Relaxed surfaces of TaHf3Sb4 (R3)

Miller indices refer to the conventional cell with roughly a = 7.9 Å, c = 9.7 Å. A slab's termination, or an adsorbate's site, needn't be the most stable one. Unless it was free, the lattice is the bulk crystal's, which may come from another functional.

A (10-11) slab (9 Hf, 12 Sb and 3 Ta atoms), relaxed in r2SCAN with the first 8 atoms held:
24
Lattice="5.5566 0 0 0.051 5.5564 0 0 0 30.0481" pbc="T T F"
Hf 4.822 1.929 13.056
Sb 3.707 4.645 13.126
Sb 1.964 1.882 14.152
Ta 0.865 4.735 14.252
Hf 3.685 3.524 15.815
Sb 4.765 0.798 15.887
Hf 2.05 0.716 16.992
Sb 0.979 3.583 16.955
Sb 4.169 4.673 7.144
Hf 4.766 1.926 7.694
Sb 1.935 1.986 8.411
Ta 0.894 4.82 8.876
Hf 3.656 3.657 10.169
Sb 4.719 0.882 10.378
Hf 2 0.792 11.392
Sb 0.95 3.626 11.424
Hf 4.887 1.837 18.647
Sb 3.782 4.604 18.69
Sb 2.036 1.872 19.66
Ta 0.925 4.681 19.855
Hf 3.877 3.451 21.312
Sb 4.796 0.686 21.675
Hf 2.046 0.622 22.273
Sb 1.289 3.495 22.756

A (10-11) slab (9 Hf, 12 Sb and 3 Ta atoms), relaxed in r2SCAN with the first 8 atoms held:
24
Lattice="5.5566 0 0 0.051 5.5564 0 0 0 30.106" pbc="T T F"
Sb 4.714 0.85 13.129
Hf 3.634 3.576 13.056
Hf 1.999 0.767 14.233
Sb 0.928 3.635 14.197
Hf 4.822 1.929 15.854
Sb 3.707 4.645 15.924
Sb 1.964 1.882 16.95
Ta 0.865 4.735 17.05
Sb 4.323 0.954 7.197
Hf 3.631 3.678 7.708
Sb 0.888 3.649 8.498
Hf 1.83 0.828 8.766
Hf 4.743 1.968 10.256
Sb 3.635 4.725 10.401
Sb 1.89 1.953 11.404
Ta 0.803 4.771 11.455
Hf 3.706 3.545 18.634
Sb 4.756 0.787 18.715
Sb 0.994 3.561 19.681
Hf 2.049 0.729 19.872
Hf 4.838 1.945 21.399
Sb 3.802 4.709 21.78
Ta 0.983 4.913 22.194
Sb 1.85 1.99 22.775

A (11-20) slab (9 Hf, 12 Sb and 3 Ta atoms), relaxed in r2SCAN with the first 8 atoms held:
24
Lattice="5.5566 0 0 -0.102 7.8214 0 0 0 26.3438" pbc="T T F"
Sb 4.679 0.016 11.447
Sb 3.592 4.649 12.212
Hf 1.872 6.985 12.208
Hf 0.734 3.903 13.016
Hf 3.558 1.934 13.331
Sb 0.842 1.208 14.167
Ta 4.692 6.727 14.167
Sb 1.849 5.864 14.897
Sb 4.61 3.86 7.438
Sb 3.516 0.611 8.08
Hf 1.986 3.132 8.327
Hf 0.757 0.11 9.161
Hf 3.522 5.83 9.427
Sb 0.788 5.174 10.038
Ta 4.722 2.745 10.17
Sb 1.917 1.996 10.964
Sb 4.633 3.897 15.361
Hf 1.882 3.122 16.18
Sb 3.651 0.706 16.361
Hf 0.813 0.023 16.924
Hf 3.537 5.771 17.194
Ta 4.997 2.761 17.921
Sb 0.708 5.257 18.318
Sb 1.985 2.013 18.911

A (01-12) slab (9 Hf, 12 Sb and 3 Ta atoms), relaxed in r2SCAN with the first 8 atoms held:
24
Lattice="5.5566 0 0 0 7.8942 0 0 0 26.2627" pbc="T T F"
Sb 4.663 3.947 11.411
Hf 1.948 3.111 12.137
Sb 3.605 0.729 12.157
Ta 0.763 0 13.02
Hf 3.583 5.935 13.278
Hf 4.771 2.796 14.106
Sb 0.877 5.174 14.129
Sb 1.913 1.991 14.852
Sb 4.432 0.024 7.388
Sb 3.414 4.563 8.049
Hf 1.836 7.017 8.232
Ta 0.767 4.056 9.302
Hf 3.565 2.037 9.354
Sb 0.842 1.288 9.933
Hf 4.725 6.677 10.095
Sb 1.892 6.017 10.945
Sb 4.714 7.878 15.334
Hf 1.96 7.104 16.089
Sb 3.657 4.632 16.194
Ta 0.81 3.918 16.809
Hf 3.571 1.949 17.152
Hf 4.855 6.663 17.938
Sb 0.764 1.375 18.209
Sb 1.861 5.734 18.775

A (3-1-21) slab (15 Hf, 20 Sb and 5 Ta atoms), relaxed in r2SCAN with the first 8 atoms held:
40
Lattice="5.5566 0 0 -0.153 12.3783 0 0 0 25.7327" pbc="T T F"
Sb 3.643 0.065 12.488
Ta 4.692 6.376 12.511
Hf 3.456 9.513 12.684
Sb 4.628 3.33 12.78
Sb 1.849 5.326 12.927
Hf 0.632 11.479 13.013
Hf 1.923 2.28 13.23
Sb 0.74 8.558 13.245
Sb 3.396 9.86 7.287
Sb 4.897 0.783 7.589
Sb 0.619 6.198 7.596
Sb 2.114 2.933 7.706
Hf 3.341 7.046 7.915
Ta 4.896 3.698 8.013
Hf 0.594 9.029 8.163
Hf 2.024 12.248 8.312
Ta 4.563 11.329 9.898
Sb 3.553 5.042 10.047
Hf 3.658 2.053 10.124
Sb 4.507 8.272 10.316
Sb 1.769 10.307 10.436
Hf 0.759 4.041 10.463
Sb 0.896 1.128 10.718
Hf 1.765 7.252 10.681
Sb 3.559 7.447 14.982
Ta 4.679 1.384 15.077
Sb 4.514 10.709 15.242
Hf 3.521 4.513 15.272
Sb 1.878 0.333 15.37
Hf 0.74 6.579 15.586
Sb 0.744 3.6 15.772
Hf 1.765 9.684 15.799
Ta 4.839 8.783 17.284
Hf 3.366 11.921 17.559
Hf 0.605 1.441 17.733
Sb 3.466 2.4 18.039
Hf 1.999 4.924 17.978
Sb 4.752 5.92 18.026
Sb 2.013 7.902 18.111
Sb 0.521 11.052 18.488

A (11-23) slab (15 Hf, 20 Sb and 5 Ta atoms), relaxed in r2SCAN with the first 8 atoms held:
40
Lattice="5.5566 0 0 -0.051 12.4704 0 0 0 25.694" pbc="T T F"
Hf 0.785 4.839 12.475
Sb 1.9 11.164 12.451
Hf 1.974 1.599 12.672
Sb 0.842 7.875 12.752
Sb 3.643 5.837 12.931
Ta 4.743 12.127 13.042
Sb 4.679 2.588 13.243
Hf 3.558 8.897 13.179
Sb 2.17 1.257 7.285
Sb 4.879 4.854 7.536
Sb 0.787 10.434 7.587
Hf 2.165 3.992 7.906
Hf 0.619 7.447 7.913
Sb 3.48 8.341 7.861
Ta 4.848 2.155 8.302
Hf 3.541 11.402 8.272
Hf 0.838 12.343 9.861
Sb 2.015 6.152 9.991
Hf 1.914 9.157 10.166
Sb 0.973 2.899 10.33
Sb 3.7 0.819 10.482
Ta 4.798 7.21 10.522
Hf 3.742 3.915 10.628
Sb 4.662 10.104 10.74
Sb 1.894 3.689 14.944
Hf 0.785 9.816 15.009
Sb 0.851 0.41 15.233
Hf 1.915 6.582 15.2
Sb 3.608 10.85 15.331
Ta 4.705 4.601 15.585
Sb 4.681 7.558 15.7
Hf 3.599 1.421 15.751
Hf 0.654 2.359 17.335
Hf 1.96 11.559 17.54
Ta 4.906 9.702 17.614
Sb 0.689 5.325 17.907
Hf 3.472 6.211 17.856
Sb 2.036 8.743 17.933
Sb 3.522 3.255 18.068
Sb 4.765 12.391 18.391
